Relaxed structures from a DFT study of the Σ73 (11 -3 4)[11-2] symmetric tilt grain boundary in bcc Mo

They can include metastable forms and reference structures, such as a clean host or a free molecule. Learned potentials proposed many of the starting structures, and made any amorphous part.

One form of the boundary (Mo96), relaxed in r2SCAN:
96
Lattice="7.7178 0 0 2.5726 7.7712 0 0 0 25.561" pbc="T T T"
Mo 8.354 4.819 0.067
Mo 4.497 1.295 0.324
Mo 3.187 5.563 0.566
Mo 7.079 2.037 0.858
Mo 5.797 6.311 1.119
Mo 1.941 2.804 1.401
Mo 8.344 7.043 1.677
Mo 4.478 3.517 1.848
Mo 0.631 0.06 2.148
Mo 7.081 4.29 2.386
Mo 3.227 0.766 2.709
Mo 1.912 5.043 2.965
Mo 5.732 1.446 3.159
Mo 4.504 5.798 3.301
Mo 8.395 2.357 3.741
Mo 3.195 3.081 4.341
Mo 7.083 6.405 4.285
Mo 5.761 3.673 4.547
Mo 9.627 7.195 4.502
Mo 1.972 0.395 4.937
Mo 4.465 0.984 5.671
Mo 7.011 1.707 5.811
Mo 4.438 5.592 5.81
Mo 1.892 4.87 5.95
Mo 7.117 4.28 6.684
Mo 4.482 3.31 7.119
Mo 3.188 7.558 7.074
Mo 1.938 2.519 7.336
Mo 8.34 6.966 7.28
Mo 5.823 6.243 7.88
Mo 7.077 1.913 8.32
Mo 3.159 5.332 8.462
Mo 4.484 1.157 8.657
Mo 8.372 4.651 8.912
Mo 1.936 0.405 9.235
Mo 5.777 3.946 9.473
Mo 9.624 7.403 9.773
Mo 3.199 3.157 9.944
Mo 7.087 6.69 10.22
Mo 8.369 2.425 10.502
Mo 4.506 5.923 10.763
Mo 5.76 1.677 11.055
Mo 1.924 5.18 11.297
Mo 3.209 0.934 11.554
Mo 7.08 4.449 11.794
Mo 0.641 0.185 12.079
Mo 4.505 3.701 12.323
Mo 8.355 7.208 12.607
Mo 1.936 2.952 12.848
Mo 5.794 6.476 13.105
Mo 7.103 2.208 13.346
Mo 3.211 5.734 13.639
Mo 4.493 1.46 13.899
Mo 8.349 4.967 14.182
Mo 1.946 0.729 14.458
Mo 5.812 4.254 14.629
Mo 9.659 7.711 14.928
Mo 3.209 3.481 15.166
Mo 7.063 7.005 15.489
Mo 8.379 2.729 15.745
Mo 4.559 6.325 15.939
Mo 5.786 1.973 16.081
Mo 1.895 5.414 16.521
Mo 3.207 1.366 17.066
Mo 7.096 4.69 17.122
Mo 0.664 0.576 17.283
Mo 4.53 4.099 17.328
Mo 8.318 7.377 17.718
Mo 5.825 6.787 18.451
Mo 5.852 2.179 18.591
Mo 3.28 6.064 18.591
Mo 8.398 2.902 18.731
Mo 3.173 3.491 19.465
Mo 7.102 0.213 19.854
Mo 5.809 4.462 19.899
Mo 1.951 0.805 20.06
Mo 8.352 5.252 20.117
Mo 4.468 1.528 20.661
Mo 3.213 5.858 21.101
Mo 7.131 2.439 21.243
Mo 5.806 6.614 21.437
Mo 1.918 3.12 21.693
Mo 8.354 7.366 22.016
Mo 4.514 3.825 22.254
Mo 0.667 0.368 22.553
Mo 7.092 4.614 22.724
Mo 3.204 1.081 23
Mo 1.921 5.346 23.283
Mo 5.784 1.848 23.543
Mo 4.531 6.094 23.836
Mo 8.366 2.591 24.077
Mo 7.081 6.837 24.334
Mo 3.21 3.323 24.575
Mo 9.65 7.586 24.859
Mo 5.786 4.07 25.103
Mo 1.935 0.563 25.388

One form of the boundary (Mo96), relaxed in r2SCAN:
96
Lattice="7.7178 0 0 2.5726 7.7712 0 0 0 25.6155" pbc="T T T"
Mo 6.324 5.284 0.086
Mo 2.464 1.779 0.352
Mo 8.891 6.041 0.583
Mo 5.045 2.539 0.899
Mo 3.773 6.785 1.124
Mo 7.589 3.265 1.397
Mo 6.287 7.512 1.616
Mo 2.479 4.015 1.89
Mo 6.369 0.533 2.144
Mo 5.053 4.744 2.559
Mo 1.177 1.251 2.73
Mo 7.584 5.474 2.885
Mo 3.775 2.059 3.156
Mo 2.545 6.283 3.329
Mo 6.311 2.754 3.976
Mo 4.998 6.977 4.041
Mo 1.198 3.485 4.137
Mo 7.588 7.736 4.217
Mo 2.681 1.566 5.43
Mo 9.057 5.843 5.423
Mo 6.423 5.057 5.465
Mo 7.712 0.877 5.606
Mo 3.906 4.353 5.805
Mo 5.262 0.212 6.616
Mo 1.363 3.602 6.764
Mo 5.224 7.128 6.889
Mo 6.514 2.895 7.056
Mo 2.729 6.427 7.472
Mo 3.963 2.207 7.693
Mo 7.772 5.649 8.012
Mo 1.368 1.399 8.185
Mo 5.245 4.919 8.383
Mo 6.549 0.68 8.743
Mo 2.668 4.178 8.981
Mo 6.495 7.677 9.283
Mo 7.787 3.427 9.525
Mo 3.956 6.939 9.766
Mo 5.233 2.701 10.008
Mo 9.097 6.2 10.295
Mo 2.666 1.945 10.532
Mo 6.518 5.454 10.817
Mo 7.816 1.2 11.062
Mo 3.961 4.711 11.321
Mo 5.241 0.456 11.584
Mo 1.385 3.967 11.851
Mo 5.241 7.478 12.121
Mo 6.521 3.224 12.387
Mo 2.667 6.728 12.64
Mo 3.966 2.487 12.894
Mo 7.827 5.992 13.16
Mo 1.399 1.73 13.391
Mo 5.245 5.232 13.707
Mo 6.518 0.986 13.932
Mo 2.702 4.506 14.205
Mo 4.003 0.259 14.424
Mo 7.812 3.756 14.698
Mo 3.921 7.238 14.952
Mo 5.237 3.027 15.367
Mo 9.113 6.52 15.538
Mo 2.706 2.298 15.692
Mo 6.516 5.712 15.963
Mo 7.746 1.489 16.137
Mo 5.292 0.795 16.849
Mo 3.979 5.017 16.783
Mo 9.093 4.287 16.945
Mo 2.703 0.036 17.025
Mo 1.234 1.928 18.23
Mo 7.609 6.205 18.238
Mo 3.868 2.714 18.273
Mo 2.578 6.894 18.414
Mo 6.384 3.418 18.613
Mo 5.029 7.56 19.424
Mo 8.927 4.17 19.572
Mo 5.066 0.644 19.697
Mo 3.776 4.876 19.863
Mo 7.561 1.344 20.28
Mo 6.327 5.564 20.5
Mo 2.518 2.122 20.82
Mo 8.922 6.373 20.993
Mo 5.045 2.852 21.191
Mo 3.741 7.091 21.551
Mo 7.623 3.594 21.789
Mo 3.796 0.094 22.09
Mo 2.503 4.345 22.333
Mo 6.335 0.833 22.574
Mo 5.057 5.07 22.815
Mo 1.194 1.571 23.103
Mo 7.624 5.826 23.34
Mo 3.772 2.317 23.625
Mo 2.474 6.571 23.87
Mo 6.329 3.06 24.129
Mo 5.05 7.315 24.392
Mo 8.905 3.805 24.659
Mo 5.049 0.294 24.928
Mo 3.769 4.547 25.195
Mo 7.623 1.043 25.447

One form of the boundary (Mo192), relaxed in r2SCAN:
192
Lattice="10.2904 7.7712 0 -5.1452 7.7712 0 0 0 25.5436" pbc="T T T"
Mo 5.796 12.233 0.017
Mo 1.922 8.712 0.223
Mo 9.646 8.7 0.245
Mo -1.954 5.181 0.464
Mo 5.797 5.189 0.498
Mo 1.888 1.659 0.698
Mo 4.516 9.458 0.776
Mo 0.61 5.919 0.952
Mo 3.241 13.714 1.09
Mo -0.644 10.19 1.254
Mo 7.098 10.198 1.333
Mo 3.233 6.682 1.52
Mo 5.783 14.451 1.62
Mo -0.673 3.152 1.819
Mo 1.927 10.94 1.84
Mo -1.959 7.398 2.01
Mo 5.785 7.43 2.079
Mo 1.877 3.905 2.223
Mo 4.522 11.719 2.369
Mo 0.643 8.188 2.512
Mo 8.376 8.173 2.631
Mo 4.525 4.661 2.79
Mo 7.07 12.435 2.902
Mo 0.6 1.122 3.142
Mo 3.227 8.926 3.055
Mo -0.716 5.347 3.304
Mo 7.069 5.399 3.326
Mo -1.957 9.646 3.438
Mo 5.779 9.68 3.617
Mo 1.897 6.19 3.723
Mo 4.47 13.996 4.256
Mo 0.598 10.46 4.355
Mo -3.26 6.928 4.53
Mo 8.408 10.259 4.487
Mo 4.523 6.764 4.557
Mo 3.215 11.144 4.646
Mo 0.572 3.298 4.652
Mo -0.641 7.597 4.73
Mo 6.99 7.739 4.839
Mo 3.087 4.261 4.879
Mo 5.933 11.927 5.133
Mo 2.131 8.403 5.25
Mo -1.913 4.874 5.832
Mo 4.555 9.185 5.913
Mo 0.632 5.654 5.953
Mo -1.94 9.54 5.992
Mo 1.982 13.071 6.032
Mo 0.66 0.989 6.113
Mo 4.704 4.517 6.694
Mo 8.505 8.042 6.811
Mo 0.514 8.146 7.066
Mo 4.417 11.625 7.106
Mo 1.931 3.712 7.215
Mo -2 7.184 7.293
Mo 5.788 7.259 7.299
Mo -0.687 3.042 7.415
Mo 1.951 10.65 7.388
Mo 5.835 14.145 7.458
Mo 3.17 6.574 7.59
Mo 7.043 10.111 7.689
Mo -0.675 10.076 8.221
Mo 3.206 13.566 8.328
Mo 0.615 5.76 8.507
Mo 1.856 1.461 8.641
Mo 4.496 9.285 8.619
Mo -1.973 5.007 8.803
Mo 5.8 5.04 8.89
Mo 9.642 8.55 9.043
Mo 1.952 8.546 9.155
Mo 5.803 12.058 9.314
Mo 3.215 4.302 9.433
Mo 7.095 7.833 9.576
Mo -0.696 7.791 9.721
Mo 0.614 3.512 9.934
Mo 3.212 11.315 9.866
Mo -3.246 7.038 10.126
Mo 4.5 7.054 10.104
Mo 8.355 10.565 10.325
Mo 0.661 10.568 10.425
Mo 4.525 14.084 10.612
Mo 1.928 6.304 10.691
Mo 5.814 9.828 10.855
Mo -1.963 9.805 10.993
Mo -0.685 5.545 11.247
Mo 7.089 5.573 11.168
Mo 3.225 9.075 11.447
Mo 0.618 1.296 11.481
Mo 4.495 4.826 11.722
Mo 7.074 12.586 11.7
Mo 8.369 8.348 11.928
Mo 0.631 8.323 11.992
Mo 4.526 11.852 12.18
Mo 1.907 4.063 12.271
Mo 5.811 7.594 12.445
Mo -1.953 7.576 12.537
Mo 1.941 11.105 12.725
Mo -0.651 3.309 12.789
Mo -4.501 6.842 13.017
Mo 3.223 6.831 12.995
Mo 7.099 10.361 13.236
Mo -0.652 10.353 13.27
Mo 0.629 6.084 13.548
Mo 3.258 13.883 13.47
Mo 4.536 9.623 13.724
Mo 1.904 1.828 13.862
Mo 5.789 5.353 14.026
Mo -1.953 5.344 14.105
Mo 1.912 8.86 14.292
Mo -0.637 1.092 14.392
Mo 3.218 4.603 14.612
Mo 5.818 12.39 14.591
Mo 7.104 8.144 14.782
Mo -0.64 8.113 14.85
Mo 3.268 11.637 14.995
Mo 0.623 3.824 15.141
Mo 4.503 7.355 15.284
Mo -3.23 7.37 15.403
Mo 0.621 10.882 15.562
Mo -1.924 3.107 15.674
Mo 1.918 6.617 15.827
Mo 4.545 14.421 15.914
Mo -1.924 10.143 16.098
Mo 5.861 10.196 16.076
Mo 7.102 5.897 16.21
Mo -0.634 5.862 16.388
Mo 3.248 9.352 16.495
Mo 0.675 1.546 17.028
Mo 4.547 5.083 17.126
Mo -3.262 5.283 17.258
Mo 8.405 8.614 17.301
Mo 0.622 8.778 17.328
Mo 1.93 4.398 17.418
Mo 4.573 12.245 17.423
Mo 5.787 7.945 17.502
Mo -1.845 7.803 17.61
Mo 2.058 11.282 17.65
Mo -0.788 3.615 17.905
Mo 3.014 7.14 18.022
Mo 7.058 10.668 18.603
Mo 0.591 6.357 18.685
Mo 4.513 9.888 18.725
Mo 3.163 2.472 18.803
Mo 7.085 6.003 18.763
Mo 4.486 14.554 18.885
Mo 0.441 11.025 19.466
Mo -3.36 7.501 19.583
Mo 4.631 7.396 19.838
Mo 0.728 3.918 19.878
Mo 3.214 11.831 19.987
Mo -0.642 8.284 20.071
Mo 7.145 8.359 20.065
Mo -0.69 1.398 20.23
Mo 3.195 4.893 20.16
Mo 5.832 12.5 20.187
Mo 1.975 8.968 20.362
Mo -1.897 5.432 20.461
Mo 5.821 5.467 20.993
Mo 1.939 1.977 21.1
Mo 4.53 9.782 21.279
Mo 0.649 6.257 21.391
Mo 3.289 14.081 21.413
Mo 7.118 10.535 21.575
Mo -0.655 10.502 21.662
Mo -4.497 6.993 21.814
Mo 3.193 6.996 21.926
Mo -0.658 3.484 22.086
Mo 1.93 11.24 22.205
Mo -1.949 7.709 22.348
Mo 5.841 7.752 22.493
Mo 1.933 4.227 22.638
Mo 4.531 12.03 22.706
Mo 0.645 8.488 22.876
Mo 8.391 8.505 22.897
Mo -3.21 4.977 23.096
Mo 4.485 4.974 23.197
Mo 0.62 1.459 23.383
Mo 3.217 9.238 23.463
Mo -0.669 5.714 23.627
Mo 7.108 5.738 23.765
Mo -1.944 9.97 23.94
Mo 5.83 9.998 24.019
Mo 1.921 6.467 24.219
Mo 4.527 14.247 24.253
Mo -1.928 2.957 24.471
Mo 0.65 10.716 24.494
Mo -3.224 7.195 24.699
Mo 4.514 7.219 24.763
Mo 0.619 3.69 24.952
Mo 3.238 11.479 25.043
Mo -0.666 7.949 25.217
Mo 7.098 7.967 25.309
Mo 3.204 4.437 25.497

One form of the boundary (Mo96), relaxed in r2SCAN:
96
Lattice="7.7178 0 0 2.5726 7.7712 0 0 0 25.5961" pbc="T T T"
Mo 8.342 7.254 0.13
Mo 4.477 3.745 0.398
Mo 0.625 0.23 0.653
Mo 7.054 4.497 0.931
Mo 3.202 0.974 1.181
Mo 1.904 5.229 1.42
Mo 5.743 1.707 1.654
Mo 4.486 5.976 1.969
Mo 8.356 2.468 2.204
Mo 7.059 6.72 2.53
Mo 3.193 3.197 2.775
Mo 9.606 7.449 2.958
Mo 5.74 3.974 3.201
Mo 1.945 0.476 3.482
Mo 8.376 4.705 3.787
Mo 4.486 1.159 4.08
Mo 3.175 5.402 4.239
Mo 7.044 1.931 4.367
Mo 5.681 6.348 4.959
Mo 1.882 2.661 5.361
Mo 4.442 3.282 5.598
Mo 8.322 6.893 5.553
Mo 3.202 7.639 5.642
Mo 6.917 4.316 5.809
Mo 7.058 1.769 6.903
Mo 4.436 0.949 7.048
Mo 3.283 5.267 6.975
Mo 8.562 4.472 7.6
Mo 1.973 0.245 7.77
Mo 5.753 3.691 8.103
Mo 9.608 7.232 8.251
Mo 3.238 2.947 8.434
Mo 7.077 6.465 8.608
Mo 8.397 2.217 9.075
Mo 4.512 5.737 9.265
Mo 5.747 1.447 9.569
Mo 1.948 4.996 9.834
Mo 3.225 0.719 10.027
Mo 7.082 4.255 10.335
Mo 3.217 7.756 10.586
Mo 4.503 3.487 10.864
Mo 8.359 7.008 11.087
Mo 1.954 2.744 11.364
Mo 5.81 6.265 11.598
Mo 7.084 2.004 11.896
Mo 3.236 5.52 12.142
Mo 4.509 1.259 12.418
Mo 8.369 4.777 12.68
Mo 1.949 0.517 12.928
Mo 5.813 4.026 13.196
Mo 9.665 7.541 13.451
Mo 3.237 3.275 13.729
Mo 7.088 6.797 13.979
Mo 8.387 2.542 14.218
Mo 4.547 6.064 14.452
Mo 5.804 1.796 14.767
Mo 1.934 5.303 15.002
Mo 3.231 1.051 15.328
Mo 7.098 4.575 15.573
Mo 0.685 0.322 15.756
Mo 4.55 3.798 15.999
Mo 8.345 7.296 16.28
Mo 1.915 3.066 16.585
Mo 5.804 6.612 16.878
Mo 7.115 2.369 17.037
Mo 3.247 5.84 17.165
Mo 4.609 1.423 17.757
Mo 8.408 5.11 18.159
Mo 7.089 0.132 18.44
Mo 1.968 0.878 18.351
Mo 5.848 4.489 18.396
Mo 3.373 3.456 18.607
Mo 3.232 6.002 19.701
Mo 7.008 2.504 19.773
Mo 5.854 6.822 19.846
Mo 1.728 3.299 20.398
Mo 8.318 7.526 20.568
Mo 4.538 4.08 20.901
Mo 0.682 0.539 21.05
Mo 7.053 4.825 21.232
Mo 3.213 1.306 21.406
Mo 1.894 5.554 21.873
Mo 5.779 2.034 22.063
Mo 4.544 6.325 22.367
Mo 8.342 2.775 22.632
Mo 7.065 7.052 22.825
Mo 3.209 3.517 23.133
Mo 7.074 0.016 23.384
Mo 5.787 4.284 23.662
Mo 1.932 0.764 23.885
Mo 8.336 5.027 24.162
Mo 4.48 1.507 24.396
Mo 3.206 5.767 24.694
Mo 7.054 2.251 24.94
Mo 5.781 6.512 25.216
Mo 1.921 2.994 25.478

The cleaved cell (Mo96), relaxed in r2SCAN:
96
Lattice="7.7178 0 0 2.5726 7.7712 0 0 0 38.561" pbc="T T F"
Mo 4.513 5.628 6.983
Mo 5.811 1.388 7.239
Mo 2.037 4.93 7.465
Mo 3.326 0.66 7.699
Mo 7.17 4.171 7.929
Mo 3.323 7.621 8.123
Mo 4.571 3.412 8.309
Mo 8.433 6.93 8.561
Mo 2.006 2.642 8.8
Mo 5.841 6.147 9.066
Mo 7.09 1.901 9.316
Mo 3.208 5.408 9.639
Mo 4.498 1.139 9.91
Mo 8.363 4.657 10.148
Mo 1.932 0.398 10.415
Mo 5.801 3.913 10.686
Mo 9.66 7.434 10.941
Mo 3.234 3.169 11.18
Mo 7.109 6.688 11.457
Mo 8.396 2.431 11.708
Mo 4.539 5.946 11.986
Mo 5.823 1.693 12.243
Mo 1.965 5.202 12.512
Mo 3.241 0.947 12.779
Mo 7.118 4.455 13.028
Mo 0.676 0.193 13.295
Mo 4.535 3.709 13.543
Mo 8.388 7.22 13.81
Mo 1.96 2.957 14.054
Mo 5.817 6.483 14.31
Mo 7.129 2.213 14.55
Mo 3.234 5.736 14.851
Mo 4.515 1.467 15.104
Mo 8.367 4.974 15.388
Mo 1.966 0.733 15.666
Mo 5.829 4.261 15.84
Mo 9.682 7.715 16.14
Mo 3.227 3.485 16.381
Mo 7.084 7.009 16.696
Mo 8.394 2.735 16.949
Mo 4.583 6.332 17.15
Mo 5.808 1.981 17.288
Mo 1.913 5.419 17.734
Mo 3.221 1.372 18.276
Mo 7.111 4.702 18.333
Mo 0.674 0.583 18.496
Mo 4.541 4.108 18.539
Mo 8.331 7.383 18.929
Mo 5.844 6.799 19.659
Mo 5.856 2.182 19.796
Mo 3.293 6.074 19.804
Mo 8.407 2.908 19.936
Mo 3.18 3.5 20.677
Mo 7.111 0.222 21.069
Mo 5.816 4.467 21.107
Mo 1.957 0.815 21.276
Mo 8.356 5.256 21.32
Mo 4.472 1.535 21.867
Mo 3.221 5.864 22.314
Mo 7.142 2.449 22.446
Mo 5.808 6.619 22.647
Mo 1.925 3.128 22.903
Mo 8.362 7.372 23.225
Mo 4.526 3.83 23.469
Mo 0.675 0.378 23.766
Mo 7.1 4.62 23.95
Mo 3.216 1.09 24.225
Mo 1.939 5.354 24.506
Mo 5.795 1.852 24.754
Mo 4.542 6.104 25.039
Mo 8.382 2.599 25.272
Mo 7.097 6.844 25.526
Mo 3.231 3.344 25.775
Mo 9.667 7.601 26.061
Mo 5.812 4.09 26.316
Mo 1.954 0.576 26.585
Mo 8.372 4.825 26.845
Mo 4.514 1.314 27.094
Mo 3.213 5.561 27.371
Mo 7.065 2.058 27.615
Mo 5.781 6.304 27.877
Mo 1.912 2.791 28.154
Mo 8.341 7.055 28.417
Mo 4.476 3.533 28.652
Mo 0.617 0.031 28.923
Mo 7.069 4.295 29.241
Mo 3.247 0.769 29.495
Mo 1.983 5.036 29.764
Mo 5.839 1.556 29.999
Mo 4.55 5.805 30.255
Mo 8.446 2.246 30.433
Mo 7.152 6.563 30.627
Mo 3.309 3.054 30.868
Mo 9.736 7.323 31.095
Mo 5.78 3.782 31.328
Mo 1.921 0.247 31.578

The cleaved cell (Mo96), relaxed in r2SCAN:
96
Lattice="7.7178 0 0 2.5726 7.7712 0 0 0 38.561" pbc="T T F"
Mo 5.834 1.317 6.755
Mo 3.356 0.655 7.221
Mo 7.077 4.202 7.472
Mo 3.302 7.674 7.675
Mo 4.645 3.408 7.896
Mo 8.46 6.966 8.101
Mo 2.06 2.619 8.393
Mo 5.872 6.161 8.554
Mo 7.151 1.915 8.803
Mo 3.266 5.431 9.062
Mo 4.54 1.147 9.387
Mo 8.394 4.672 9.586
Mo 1.952 0.419 9.882
Mo 5.798 3.913 10.171
Mo 9.68 7.433 10.421
Mo 3.24 3.188 10.663
Mo 7.111 6.679 10.94
Mo 8.401 2.452 11.215
Mo 4.542 5.944 11.444
Mo 5.845 1.697 11.729
Mo 1.98 5.212 11.975
Mo 3.26 0.952 12.247
Mo 7.135 4.475 12.504
Mo 0.703 0.201 12.769
Mo 4.551 3.725 13.028
Mo 8.411 7.232 13.303
Mo 1.977 2.968 13.542
Mo 5.844 6.492 13.802
Mo 7.144 2.222 14.034
Mo 3.259 5.745 14.319
Mo 4.538 1.48 14.582
Mo 8.394 4.982 14.86
Mo 1.986 0.743 15.14
Mo 5.851 4.274 15.32
Mo 9.702 7.722 15.613
Mo 3.25 3.497 15.865
Mo 7.104 7.022 16.18
Mo 8.413 2.742 16.432
Mo 4.601 6.341 16.634
Mo 5.83 1.989 16.766
Mo 1.933 5.431 17.212
Mo 3.246 1.379 17.753
Mo 7.135 4.71 17.808
Mo 0.702 0.594 17.975
Mo 4.568 4.118 18.019
Mo 8.354 7.395 18.404
Mo 5.866 6.805 19.143
Mo 5.887 2.195 19.276
Mo 3.314 6.081 19.285
Mo 8.438 2.919 19.418
Mo 3.209 3.509 20.157
Mo 7.141 0.232 20.542
Mo 5.847 4.48 20.586
Mo 1.99 0.825 20.753
Mo 8.391 5.265 20.808
Mo 4.505 1.546 21.349
Mo 3.258 5.875 21.795
Mo 7.173 2.455 21.927
Mo 5.841 6.627 22.129
Mo 1.958 3.136 22.381
Mo 8.396 7.383 22.696
Mo 4.556 3.836 22.948
Mo 0.706 0.388 23.241
Mo 7.131 4.628 23.421
Mo 3.249 1.096 23.701
Mo 1.966 5.366 23.979
Mo 5.832 1.859 24.242
Mo 4.572 6.107 24.527
Mo 8.417 2.606 24.759
Mo 7.122 6.853 25.019
Mo 3.266 3.347 25.258
Mo 9.696 7.611 25.533
Mo 5.848 4.087 25.792
Mo 1.99 0.59 26.057
Mo 8.406 4.837 26.314
Mo 4.552 1.327 26.586
Mo 3.272 5.582 26.832
Mo 7.115 2.059 27.117
Mo 5.828 6.337 27.346
Mo 1.966 2.794 27.621
Mo 8.385 7.073 27.898
Mo 4.535 3.548 28.14
Mo 0.653 0.028 28.39
Mo 7.098 4.304 28.679
Mo 3.249 0.787 28.975
Mo 1.967 5.033 29.174
Mo 5.838 1.545 29.499
Mo 4.578 5.801 29.758
Mo 8.445 2.276 30.007
Mo 7.205 6.505 30.168
Mo 3.315 3.08 30.46
Mo 9.79 7.294 30.665
Mo 5.875 3.789 30.886
Mo 1.931 0.316 31.088
Mo 8.501 4.541 31.34
Mo 3.261 5.203 31.806
